Relaxed surfaces of Sc5Si6 (Cmmm)

Miller indices refer to the conventional cell with roughly a = 3.7 Å, b = 26.9 Å, c = 3.9 Å. A slab's termination, or an adsorbate's site, needn't be the most stable one. Unless it was free, the lattice is the bulk crystal's, which may come from another functional.

A (010) slab with C added as an adsorbate (CSc10Si12), relaxed in RPBE with the first 14 atoms held:
23
Lattice="3.7338 3.98 0 -3.7338 3.98 0 0 0 26.175" pbc="T T F"
Sc 0 0 6.331
Sc 0 3.98 6.331
Si -1.867 1.99 6.551
Si 1.867 1.99 6.551
Si 0 1.99 8.165
Si 0 5.97 8.165
Sc -1.867 3.98 9.331
Sc 1.867 3.98 9.331
Si 0 1.99 10.478
Si 0 5.97 10.478
Si -1.867 1.99 11.97
Si 1.867 1.99 11.97
Sc 0 0 12.461
Sc 0 3.98 12.461
Sc 1.86 1.99 14.665
Sc 1.862 5.97 14.787
Si -0.006 3.981 15.298
Si 3.727 3.979 15.298
Si -1.873 3.812 17.062
Si 1.861 4.148 17.062
Sc 0.25 1.99 17.405
Sc -0.26 5.97 17.404
C 1.862 5.97 17.532

A (010) slab with C added as an adsorbate (CSc10Si12), relaxed in RPBE with the first 14 atoms held:
23
Lattice="3.7338 3.98 0 -3.7338 3.98 0 0 0 26.175" pbc="T T F"
Sc 0 1.99 6.309
Sc 0 5.97 6.309
Si -1.867 3.98 6.716
Si 1.867 3.98 6.716
Si 0 0 8.39
Si 0 3.98 8.39
Sc -1.867 1.99 8.959
Sc 1.867 1.99 8.959
Sc 0 0 11.214
Sc 0 3.98 11.214
Si -1.867 1.99 11.705
Si 1.867 1.99 11.705
Si 0 1.99 13.197
Si 0 5.97 13.197
Sc -1.867 3.98 14.384
Sc 1.867 3.98 14.384
Si 0 5.97 15.476
Si 0 1.99 15.551
Si -1.705 1.99 17.457
Si 1.705 1.99 17.457
Sc 0 4.104 17.47
Sc 0 7.836 17.47
C 0 1.99 18.239
